Relaxed structures from a DFT study of Sb on Si's site next to interstitial H in Si (Fd-3m)

They can include metastable forms and reference structures, such as a clean host or a free molecule. Learned potentials proposed many of the starting structures, and made any amorphous part.

A periodic cell (HSbSi255, charge +2), relaxed in HSE06:
257
Lattice="-10.8781 10.8781 10.8781 10.8781 -10.8781 10.8781 10.8781 10.8781 -10.8781" pbc="T T T"
Si 9.517 9.517 -9.517
Si 10.877 8.158 -8.16
Si 8.158 10.876 -8.16
Si 9.518 6.801 -6.8
Si 9.518 12.235 -6.803
Si 6.801 14.946 -6.8
Si 5.436 5.444 -5.438
Si 16.314 5.439 -5.44
Si 8.15 8.156 -5.448
Si 13.594 8.155 -5.448
Si 10.875 10.875 -5.446
Si 8.159 13.59 -5.441
Si 5.45 16.286 -5.411
Si 4.085 4.098 -4.06
Si 9.519 4.081 -4.078
Si 6.798 6.801 -4.079
Si 12.237 6.795 -4.088
Si 4.078 9.519 -4.079
Si 9.506 9.52 -4.095
Si 6.784 12.239 -4.091
Si 4.074 14.94 -4.065
Si 5.438 2.721 -2.711
Si 2.716 5.449 -2.708
Si 8.153 5.436 -2.723
Si 13.589 5.416 -2.741
Si 10.854 8.147 -2.744
Si 5.435 8.157 -2.721
Si 2.719 10.877 -2.72
Si 8.133 10.87 -2.742
Si 5.436 13.587 -2.712
Si 2.723 16.305 -2.705
Si 4.081 1.362 -1.352
Si 9.524 1.36 -1.352
Si 20.394 1.357 -1.355
Si 1.362 4.081 -1.355
Si 6.798 4.08 -1.355
Si 12.236 4.069 -1.363
Si 17.68 4.073 -1.364
Si 4.08 6.803 -1.354
Si 9.511 6.795 -1.361
Si 14.971 6.762 -1.397
Si 1.362 9.517 -1.361
Si 6.791 9.518 -1.361
Si 12.208 9.533 -1.409
Si 4.075 12.233 -1.356
Si 9.473 12.259 -1.403
Si 1.359 14.951 -1.352
Si 6.788 14.962 -1.363
Si 4.076 17.675 -1.353
Si 1.356 20.394 -1.352
Si 13.47 8.035 -0.117
Si 10.801 10.857 -0.062
Si -0.002 0 0.004
Si 5.437 -0.001 0.004
Si 10.88 -0.001 0.004
Si 16.314 0 0.002
Si 2.719 2.721 0.004
Si 8.151 2.712 0
Si 13.594 2.711 -0.003
Si 19.036 2.716 0.003
Si 0.003 5.439 0.003
Si 5.437 5.439 0.001
Si 10.853 5.411 -0.01
Si 16.315 5.422 0.002
Si 2.719 8.161 0.002
Si 8.148 8.153 -0.006
Si 0.007 10.881 -0.003
Si 5.433 10.875 0
Si 2.72 13.595 0.003
Si 8.14 13.603 -0.002
Si 0.007 16.324 0
Si 5.435 16.318 0.004
Si 4.078 -1.359 1.361
Si 9.518 -1.357 1.361
Si 14.957 -1.358 1.361
Si 1.365 1.353 1.359
Si 6.795 1.357 1.362
Si 12.237 1.357 1.361
Si 17.677 1.356 1.359
Si -1.339 4.058 1.356
Si 4.08 4.08 1.361
Si 9.505 4.065 1.364
Si 14.958 4.062 1.358
Si 12.203 6.749 1.373
Si 1.363 6.798 1.359
Si 6.794 6.797 1.362
Si -1.344 9.517 1.358
Si 4.077 9.518 1.361
Si 9.492 9.52 1.365
Si 1.362 12.238 1.361
Si 6.786 12.241 1.358
Si -1.346 14.97 1.364
Si 4.076 14.957 1.361
Si 1.362 17.68 1.362
Si 5.434 -2.715 2.721
Si 10.875 -2.714 2.722
Si 16.316 -2.716 2.717
Si 2.721 -0.003 2.719
Si 8.158 0.001 2.719
Si 13.597 -0.001 2.718
Si 0.012 2.707 2.721
Si 5.439 2.72 2.718
Si 10.876 2.715 2.718
Si 16.319 2.71 2.721
Si -2.684 5.403 2.729
Si 2.721 5.439 2.718
Si 8.153 5.436 2.717
Si 13.601 5.416 2.72
Si 10.857 8.145 2.704
Si 0.008 8.156 2.721
Si 5.435 8.159 2.717
Si -2.697 10.874 2.72
Si 2.72 10.878 2.717
Si 8.137 10.881 2.721
Si 0.004 13.599 2.718
Si 5.433 13.599 2.722
Si -2.717 16.322 2.717
Si 2.718 16.317 2.719
Si 9.518 -4.076 4.079
Si 14.96 -4.07 4.083
Si 1.359 -1.361 4.075
Si 6.8 -1.36 4.076
Si 12.24 -1.359 4.077
Si 17.673 -1.358 4.076
Si 4.079 1.36 4.075
Si 9.518 1.358 4.079
Si 14.953 1.357 4.077
Si 1.362 4.079 4.075
Si 6.796 4.079 4.078
Si 12.232 4.07 4.084
Si 14.948 6.748 4.119
Si -1.349 6.796 4.078
Si 4.077 6.802 4.075
Si 9.507 6.792 4.085
Si -4.029 9.527 4.12
Si 1.362 9.522 4.077
Si 6.789 9.515 4.083
Si -1.352 12.243 4.084
Si 4.078 12.235 4.077
Si 9.497 12.228 4.085
Si -4.073 14.968 4.085
Si 1.361 14.957 4.079
Si 6.794 14.957 4.079
Si 4.079 17.675 4.076
Si 12.158 9.438 4.18
Si 10.873 -5.432 5.446
Si 8.158 -2.717 5.438
Si 13.595 -2.716 5.441
Si 5.442 0.003 5.431
Si 10.883 0.001 5.433
Si 16.309 -0.003 5.433
Si 2.722 2.722 5.432
Si 8.161 2.722 5.434
Si 13.598 2.714 5.44
Si 0.007 5.438 5.437
Si 5.441 5.447 5.43
Si 10.877 5.436 5.439
Si 2.722 8.166 5.433
Si 8.153 8.16 5.44
Si 0.005 10.877 5.44
Si 5.435 10.879 5.441
Si -2.717 13.598 5.439
Si 2.717 13.592 5.433
Si 8.151 13.602 5.446
Si -0.003 16.314 5.434
Si -2.689 8.146 5.467
Si 13.613 8.125 5.488
Si -5.406 10.862 5.489
Si 10.849 10.894 5.479
Si 9.518 -6.799 6.801
Si 6.802 -4.083 6.794
Si 12.24 -4.077 6.801
Si 4.081 -1.363 6.78
Si 9.53 -1.363 6.787
Si 1.353 1.366 6.784
Si 6.801 1.36 6.79
Si 12.238 1.357 6.799
Si -1.367 4.085 6.788
Si 4.077 4.091 6.783
Si 9.516 4.078 6.8
Si -4.077 6.796 6.807
Si 1.358 6.813 6.787
Si 6.796 6.799 6.799
Si 12.228 6.775 6.825
Si -6.796 9.515 6.827
Si -1.343 9.523 6.813
Si 4.078 9.519 6.799
Si 9.499 9.512 6.818
Si -4.056 12.247 6.825
Si 1.362 12.237 6.799
Si 6.795 12.235 6.801
Si 4.082 14.945 6.787
Si 5.436 -2.717 8.144
Si 2.719 0 8.129
Si 8.181 0.008 8.137
Si -0.006 2.725 8.141
Si 5.45 2.743 8.134
Si 2.727 5.464 8.135
Si 10.872 -8.153 8.17
Si 8.157 -5.439 8.16
Si 10.88 -2.718 8.158
Si 10.883 2.722 8.155
Si -2.718 5.437 8.163
Si 8.161 5.444 8.156
Si -5.432 8.151 8.173
Si 0.01 8.16 8.166
Si 5.44 8.162 8.157
Si 10.876 8.159 8.167
Si -8.16 10.879 8.175
Si -2.708 10.874 8.174
Si 2.72 10.878 8.158
Si 8.148 10.88 8.17
Si -0.003 13.592 8.155
Si 5.437 13.595 8.158
Si 9.524 -4.083 9.514
Si 6.835 -1.374 9.481
Si 4.063 1.388 9.469
Si 9.527 1.361 9.515
Si 1.338 4.124 9.475
Si 6.802 4.086 9.517
Si -1.366 6.809 9.516
Si 4.079 6.806 9.517
Si 9.516 6.798 9.523
Si -4.078 9.521 9.525
Si 1.364 9.522 9.522
Si 6.793 9.517 9.524
Si 4.08 12.234 9.517
Si 5.562 0.127 10.761
Si 2.74 2.796 10.816
Si 8.174 -2.718 10.88
Si 8.186 2.744 10.868
Si 5.444 5.448 10.873
Si -0.006 5.456 10.876
Si -8.158 8.16 10.882
Si -2.721 8.162 10.882
Si 2.722 8.164 10.879
Si 8.158 8.16 10.879
Si 1.106 1.613 11.996
Si 6.858 -4.139 12.221
Sb 4.148 -1.429 12.221
Si -1.396 4.115 12.223
Si 4.077 4.105 12.244
Si -4.09 6.809 12.236
Si 1.356 6.81 12.236
Si 6.799 6.803 12.24
Si 6.848 1.394 12.252
H 2.081 0.642 12.819
Si 5.452 2.74 13.582
Si -0.065 2.784 13.638
Si -2.74 5.459 13.604
Si 2.716 5.459 13.599
Si 5.596 -2.878 13.733
Si 2.84 -0.121 13.962
Si 1.369 4.1 14.963
Si 4.159 1.438 15.058
Si 2.703 2.748 16.357
Si 1.358 1.361 17.699

A periodic cell (HSbSi255), relaxed in HSE06:
257
Lattice="-10.8781 10.8781 10.8781 10.8781 -10.8781 10.8781 10.8781 10.8781 -10.8781" pbc="T T T"
Si 9.518 9.517 -9.518
Si 10.876 8.161 -8.156
Si 8.159 10.877 -8.158
Si 9.518 6.799 -6.797
Si 6.801 9.516 -6.8
Si 9.518 12.228 -6.79
Si 10.877 5.438 -5.439
Si 8.159 8.158 -5.438
Si 13.596 8.156 -5.44
Si 5.446 10.879 -5.44
Si 10.878 10.873 -5.434
Si 9.517 4.079 -4.08
Si 6.798 6.799 -4.08
Si 12.237 6.797 -4.08
Si 4.085 9.521 -4.082
Si 9.518 9.516 -4.077
Si 6.801 12.239 -4.077
Si 4.096 14.974 -4.076
Si 10.876 2.719 -2.721
Si 2.723 5.431 -2.717
Si 8.158 5.44 -2.721
Si 13.595 5.436 -2.72
Si 5.439 8.157 -2.718
Si 10.879 8.16 -2.721
Si 2.746 10.882 -2.701
Si 8.159 10.877 -2.719
Si 5.444 13.601 -2.718
Si 2.723 16.323 -2.718
Si 9.516 1.361 -1.363
Si 1.358 4.075 -1.354
Si 6.796 4.082 -1.363
Si 12.235 4.08 -1.362
Si 4.077 6.798 -1.36
Si 9.517 6.804 -1.365
Si 6.798 9.518 -1.36
Si 9.518 12.236 -1.361
Si 1.374 9.527 -1.348
Si 4.096 12.244 -1.345
Si 1.365 14.974 -1.345
Si -0.001 -0.001 0.001
Si 2.72 2.716 -0.001
Si 8.156 2.723 -0.006
Si 13.601 2.723 -0.005
Si 19.036 2.717 0.002
Si -0.002 5.406 0.033
Si 5.438 5.439 0
Si 10.877 5.449 -0.01
Si 2.723 8.156 0.008
Si 8.158 8.16 -0.002
Si 13.595 8.158 0.002
Si -0.003 10.875 0.007
Si 5.446 10.874 0.009
Si 2.72 13.598 0.004
Si 8.158 13.593 -0.002
Si -0.004 16.324 0.009
Si 2.715 19.036 -0.002
Si 6.784 1.366 1.342
Si 12.239 1.361 1.349
Si 9.514 4.096 1.343
Si 1.359 1.358 1.361
Si 17.678 1.357 1.359
Si -1.361 4.056 1.382
Si 4.076 4.08 1.359
Si 14.96 4.082 1.356
Si 1.358 6.792 1.363
Si 6.796 6.802 1.357
Si 12.235 6.801 1.359
Si -1.365 9.513 1.366
Si 4.081 9.516 1.366
Si 9.517 9.518 1.36
Si 1.359 12.237 1.361
Si 6.802 12.235 1.363
Si -1.362 14.96 1.366
Si 4.079 14.958 1.363
Si 1.357 17.68 1.363
Si 2.718 -0.002 2.72
Si 8.139 0.004 2.693
Si 13.626 0.011 2.69
Si 0 2.705 2.734
Si 5.434 2.72 2.718
Si 10.889 2.749 2.69
Si 16.321 2.723 2.716
Si -2.72 5.436 2.722
Si 2.72 5.439 2.723
Si 8.156 5.445 2.716
Si 13.601 5.443 2.716
Si 0.001 8.156 2.721
Si 5.44 8.158 2.724
Si 10.876 8.16 2.72
Si -2.722 10.879 2.721
Si 2.718 10.876 2.721
Si 8.16 10.877 2.722
Si -0.002 13.597 2.721
Si 5.439 13.594 2.719
Si -2.72 16.318 2.724
Si 2.715 16.317 2.719
Si 12.319 -1.42 3.997
Si 9.458 1.442 3.997
Si 1.359 -1.361 4.081
Si 6.787 -1.351 4.065
Si 4.077 1.359 4.08
Si 14.968 1.361 4.077
Si -4.078 4.08 4.082
Si 1.359 4.077 4.081
Si 6.784 4.096 4.073
Si 12.239 4.09 4.077
Si -1.36 6.797 4.08
Si 4.075 6.802 4.082
Si 9.516 6.802 4.078
Si -4.081 9.518 4.08
Si 1.357 9.517 4.08
Si 6.799 9.518 4.081
Si 12.228 9.518 4.088
Si -1.361 12.236 4.08
Si 4.077 12.236 4.079
Si -4.076 14.953 4.082
Si 1.357 14.955 4.079
Si 6.792 14.953 4.08
Si 4.075 17.67 4.08
Si 8.092 -2.786 5.38
Si 13.624 -2.739 5.435
Si 5.432 -0.003 5.442
Si -2.719 2.719 5.44
Si 2.718 2.719 5.44
Si 8.139 2.746 5.435
Si 13.626 2.749 5.427
Si -5.43 5.449 5.439
Si -0.001 5.438 5.439
Si 5.43 5.446 5.442
Si 10.878 5.446 5.438
Si -2.719 8.16 5.437
Si 2.716 8.161 5.44
Si 8.158 8.159 5.44
Si -5.44 10.877 5.439
Si -0.006 10.873 5.438
Si 5.438 10.877 5.439
Si 10.872 10.878 5.444
Si -2.718 13.595 5.44
Si 2.705 13.583 5.438
Si 8.156 13.596 5.438
Si -5.432 16.308 5.442
Si 5.405 16.284 5.441
Sb 10.765 -0.112 5.551
Si 9.513 -6.805 6.803
Si 6.76 -4.117 6.787
Si 12.252 -4.091 6.79
Si 4.073 -1.365 6.803
Si 1.359 1.358 6.799
Si 6.787 1.374 6.79
Si -1.36 4.079 6.799
Si 4.073 4.082 6.801
Si 9.52 4.085 6.796
Si -4.074 6.804 6.8
Si 1.357 6.799 6.798
Si 6.798 6.799 6.798
Si 12.239 6.802 6.801
Si -6.799 9.518 6.799
Si -1.362 9.516 6.799
Si 4.079 9.517 6.798
Si 9.516 9.518 6.801
Si -4.079 12.236 6.798
Si 1.35 12.228 6.798
Si 6.797 12.237 6.798
Si 4.056 14.934 6.8
Si -6.797 14.951 6.801
Si 12.319 1.442 6.859
Si 9.096 -1.782 7.221
H 8.194 -2.683 8.122
Si 10.879 -8.16 8.161
Si 8.158 -5.441 8.158
Si 10.936 -2.786 8.225
Si 5.436 -2.72 8.158
Si 2.718 0.001 8.16
Si 8.092 0.058 8.225
Si -0.002 2.717 8.156
Si 5.431 2.724 8.161
Si 10.881 2.746 8.177
Si -2.719 5.44 8.158
Si 2.715 5.44 8.159
Si 8.157 5.439 8.16
Si -5.438 8.16 8.158
Si -0.002 8.158 8.158
Si 5.44 8.158 8.157
Si 10.876 8.159 8.159
Si -2.72 10.877 8.158
Si 2.719 10.877 8.157
Si 8.16 10.879 8.157
Si -5.438 13.593 8.159
Si 5.436 13.595 8.158
Si 9.518 -9.519 9.52
Si 6.8 -6.802 9.516
Si 4.076 -4.077 9.516
Si 1.359 -1.36 9.52
Si 4.075 1.358 9.524
Si 9.527 1.374 9.53
Si -4.076 4.082 9.52
Si 1.357 4.075 9.515
Si 6.798 4.078 9.518
Si -6.797 6.802 9.52
Si -1.36 6.799 9.518
Si 4.081 6.797 9.515
Si 9.518 6.799 9.518
Si -4.08 9.518 9.518
Si 1.361 9.516 9.515
Si 6.804 9.517 9.513
Si 12.235 9.518 9.517
Si -6.803 12.235 9.515
Si 4.08 12.235 9.516
Si 9.53 -4.117 9.556
Si 6.76 -1.348 9.556
Si 5.442 -5.436 10.874
Si 8.158 -2.72 10.88
Si -0.001 -0.001 10.879
Si 5.406 -0.002 10.911
Si 2.715 2.72 10.877
Si 8.156 2.724 10.886
Si -5.44 5.439 10.879
Si -0.004 5.43 10.871
Si 5.438 5.438 10.878
Si -2.721 8.157 10.878
Si 2.723 8.157 10.872
Si 8.159 8.158 10.876
Si -5.448 10.874 10.871
Si 0 10.879 10.871
Si 5.448 10.877 10.868
Si 6.8 -4.077 12.241
Si 1.357 1.359 12.239
Si 6.792 1.358 12.242
Si -1.362 4.073 12.235
Si 4.079 4.076 12.237
Si -4.08 6.798 12.239
Si 1.365 6.784 12.22
Si 6.802 6.797 12.235
Si -6.805 9.516 12.235
Si -1.358 9.521 12.232
Si 4.096 9.515 12.221
Si 4.056 -1.361 12.26
Si 5.436 -2.72 13.6
Si 2.705 0 13.612
Si -0.002 2.718 13.598
Si 5.439 2.72 13.601
Si -2.722 5.431 13.593
Si 2.72 5.434 13.596
Si 0.003 8.14 13.571
Si -5.447 8.156 13.593
Si 5.444 8.157 13.594
Si -1.351 6.787 14.943
Si 4.08 -4.078 14.96
Si -1.361 1.359 14.959
Si 4.077 1.359 14.959
Si 1.359 4.077 14.958
Si 4.096 6.784 14.951
Si 2.719 -2.718 16.318
Si 2.718 2.718 16.318
Si -0.003 5.432 16.32
Si 1.357 1.359 17.678
Si 2.716 -0.001 19.034

A periodic cell (HSbSi255, charge +2), relaxed in DD-r2SCAN (8.5% exact exchange):
257
Lattice="-10.8755 10.8755 10.8755 10.8755 -10.8755 10.8755 10.8755 10.8755 -10.8755" pbc="T T T"
Si 9.515 9.515 -9.516
Si 9.516 6.799 -6.798
Si 9.516 12.232 -6.802
Si 6.8 14.942 -6.798
Si 5.435 5.443 -5.437
Si 16.31 5.438 -5.439
Si 8.148 8.154 -5.447
Si 13.591 8.153 -5.447
Si 10.873 10.872 -5.446
Si 8.157 13.587 -5.44
Si 5.449 16.282 -5.411
Si 4.083 4.097 -4.06
Si 9.517 4.08 -4.078
Si 6.796 6.8 -4.078
Si 12.234 6.794 -4.088
Si 4.077 9.517 -4.078
Si 9.503 9.517 -4.095
Si 6.783 12.236 -4.09
Si 4.073 14.937 -4.064
Si 5.437 2.721 -2.711
Si 2.716 5.447 -2.708
Si 8.151 5.435 -2.722
Si 13.585 5.415 -2.741
Si 10.851 8.145 -2.744
Si 5.434 8.155 -2.72
Si 2.719 10.875 -2.72
Si 8.132 10.868 -2.741
Si 5.435 13.584 -2.712
Si 2.723 16.3 -2.704
Si 4.08 1.362 -1.352
Si 9.522 1.36 -1.351
Si 20.389 1.357 -1.355
Si 1.361 4.08 -1.355
Si 6.797 4.08 -1.355
Si 12.233 4.069 -1.363
Si 17.676 4.072 -1.364
Si 4.079 6.802 -1.354
Si 9.509 6.794 -1.362
Si 14.967 6.761 -1.397
Si 1.362 9.515 -1.361
Si 6.79 9.516 -1.361
Si 12.206 9.53 -1.41
Si 4.074 12.23 -1.356
Si 9.472 12.256 -1.402
Si 1.358 14.948 -1.351
Si 6.786 14.959 -1.363
Si 4.075 17.671 -1.352
Si 1.356 20.389 -1.352
Si 13.465 8.033 -0.118
Si 10.801 10.854 -0.061
Si -0.002 0 0.004
Si 5.436 -0.001 0.004
Si 10.878 -0.001 0.003
Si 16.311 0 0.001
Si 2.718 2.72 0.004
Si 8.149 2.711 0
Si 13.591 2.711 -0.003
Si 19.032 2.716 0.002
Si 0.003 5.438 0.002
Si 5.436 5.438 0
Si 10.85 5.41 -0.01
Si 16.312 5.422 0.002
Si 2.719 8.159 0.001
Si 8.147 8.151 -0.005
Si 0.007 10.878 -0.004
Si 5.432 10.872 0
Si 2.72 13.591 0.003
Si 8.138 13.6 -0.002
Si 0.007 16.32 0
Si 5.433 16.314 0.004
Si 4.077 -1.358 1.36
Si 9.516 -1.357 1.361
Si 14.954 -1.358 1.36
Si 1.365 1.354 1.359
Si 6.794 1.357 1.362
Si 12.235 1.357 1.361
Si 17.673 1.355 1.358
Si -1.339 4.058 1.355
Si 4.079 4.079 1.36
Si 9.502 4.064 1.363
Si 14.955 4.062 1.357
Si 12.2 6.748 1.372
Si 1.363 6.796 1.358
Si 6.793 6.796 1.361
Si -1.344 9.515 1.357
Si 4.076 9.516 1.36
Si 9.491 9.518 1.365
Si 1.362 12.235 1.361
Si 6.785 12.238 1.357
Si -1.345 14.967 1.363
Si 4.075 14.954 1.361
Si 1.362 17.676 1.362
Si 5.433 -2.714 2.72
Si 10.873 -2.714 2.721
Si 16.312 -2.716 2.716
Si 2.721 -0.002 2.718
Si 8.157 0.001 2.718
Si 13.594 -0.001 2.717
Si 19.031 -0.002 2.717
Si 0.011 2.707 2.72
Si 5.438 2.72 2.717
Si 10.874 2.714 2.717
Si 16.315 2.71 2.72
Si -2.684 5.402 2.728
Si 2.721 5.438 2.717
Si 8.152 5.435 2.716
Si 13.598 5.416 2.719
Si 10.856 8.144 2.704
Si 0.008 8.155 2.72
Si 5.434 8.157 2.716
Si -2.697 10.872 2.719
Si 2.719 10.876 2.717
Si 8.136 10.878 2.72
Si 0.004 13.596 2.717
Si 5.432 13.596 2.721
Si -2.716 16.318 2.716
Si 2.718 16.313 2.718
Si -0.001 19.032 2.717
Si 9.515 -4.075 4.078
Si 14.956 -4.069 4.082
Si 1.359 -1.36 4.073
Si 6.799 -1.36 4.075
Si 12.238 -1.358 4.076
Si 17.669 -1.358 4.074
Si 4.079 1.36 4.073
Si 9.516 1.358 4.078
Si 14.949 1.357 4.076
Si 1.362 4.078 4.074
Si 6.795 4.078 4.077
Si 12.23 4.07 4.083
Si 14.945 6.747 4.118
Si -1.348 6.794 4.077
Si 4.076 6.8 4.074
Si 9.505 6.791 4.084
Si -4.028 9.524 4.118
Si 1.362 9.52 4.076
Si 6.788 9.513 4.082
Si -1.351 12.24 4.083
Si 4.077 12.232 4.076
Si 9.496 12.226 4.082
Si -4.072 14.964 4.084
Si 1.361 14.953 4.078
Si 6.793 14.954 4.078
Si 12.158 9.435 4.18
Si 10.871 -5.431 5.444
Si 8.156 -2.716 5.436
Si 13.593 -2.715 5.439
Si 5.441 0.003 5.429
Si 10.881 0.002 5.432
Si 16.306 -0.003 5.431
Si 2.722 2.721 5.43
Si 8.159 2.722 5.432
Si 13.594 2.713 5.439
Si 0.007 5.437 5.435
Si 5.44 5.446 5.428
Si 10.874 5.435 5.438
Si 2.722 8.164 5.431
Si 8.151 8.159 5.439
Si 0.005 10.875 5.439
Si 5.434 10.877 5.439
Si -2.716 13.595 5.438
Si 2.717 13.589 5.432
Si 8.15 13.599 5.444
Si -0.003 16.31 5.432
Si -2.688 8.144 5.465
Si 13.61 8.122 5.488
Si -5.403 10.859 5.488
Si 10.847 10.892 5.477
Si 9.516 -6.798 6.799
Si 6.8 -4.082 6.792
Si 12.237 -4.076 6.799
Si 4.081 -1.362 6.778
Si 9.528 -1.362 6.785
Si 1.353 1.365 6.782
Si 6.8 1.36 6.787
Si 12.235 1.357 6.797
Si -1.366 4.085 6.786
Si 4.077 4.091 6.78
Si 9.514 4.077 6.798
Si -4.076 6.795 6.805
Si 1.358 6.81 6.785
Si 6.794 6.798 6.797
Si 12.225 6.773 6.824
Si -6.794 9.513 6.826
Si -1.343 9.521 6.811
Si 4.077 9.517 6.797
Si 9.497 9.51 6.816
Si -4.054 12.244 6.823
Si 1.362 12.234 6.797
Si 6.794 12.232 6.799
Si 4.081 14.941 6.785
Si 5.435 -2.716 8.142
Si 2.719 0 8.127
Si 8.179 0.009 8.134
Si -0.006 2.725 8.138
Si 5.449 2.743 8.131
Si 2.726 5.462 8.134
Si 10.87 -8.151 8.168
Si 8.156 -5.437 8.157
Si 10.878 -2.717 8.156
Si 10.88 2.721 8.153
Si -2.717 5.436 8.16
Si 8.159 5.443 8.153
Si -5.431 8.149 8.172
Si 0.01 8.159 8.163
Si 5.439 8.16 8.155
Si 10.873 8.157 8.164
Si -8.158 10.876 8.173
Si -2.707 10.871 8.171
Si 2.719 10.875 8.156
Si 8.147 10.878 8.167
Si -0.003 13.589 8.153
Si 5.436 13.592 8.156
Si 9.522 -4.082 9.511
Si 6.833 -1.373 9.478
Si 4.064 1.388 9.466
Si 9.525 1.361 9.513
Si 1.338 4.122 9.474
Si 6.8 4.085 9.514
Si -1.365 6.808 9.513
Si 4.078 6.804 9.514
Si 9.514 6.797 9.52
Si -4.077 9.519 9.523
Si 1.364 9.52 9.52
Si 6.792 9.515 9.521
Si 4.079 12.232 9.515
Si 5.561 0.129 10.757
Si 2.74 2.793 10.815
Si 8.172 -2.718 10.877
Si 8.184 2.744 10.865
Si 5.443 5.447 10.87
Si -0.006 5.456 10.873
Si -8.156 8.158 10.879
Si -2.72 8.161 10.88
Si 2.722 8.162 10.876
Si 8.156 8.158 10.876
Si 1.107 1.612 11.992
Si 6.855 -4.136 12.218
Sb 4.142 -1.423 12.216
Si 6.846 1.394 12.248
Si -1.398 4.116 12.219
Si 4.076 4.103 12.241
Si -4.089 6.808 12.232
Si 1.356 6.809 12.233
Si 6.798 6.801 12.236
H 2.06 0.658 12.85
Si 5.45 2.738 13.579
Si -0.066 2.784 13.629
Si -2.74 5.459 13.601
Si 2.716 5.458 13.596
Si 5.593 -2.874 13.728
Si 2.839 -0.121 13.963
Si 1.368 4.098 14.958
Si -6.797 6.795 14.95
Si 4.159 1.436 15.056
Si 2.702 2.747 16.352
Si 1.358 1.361 17.695
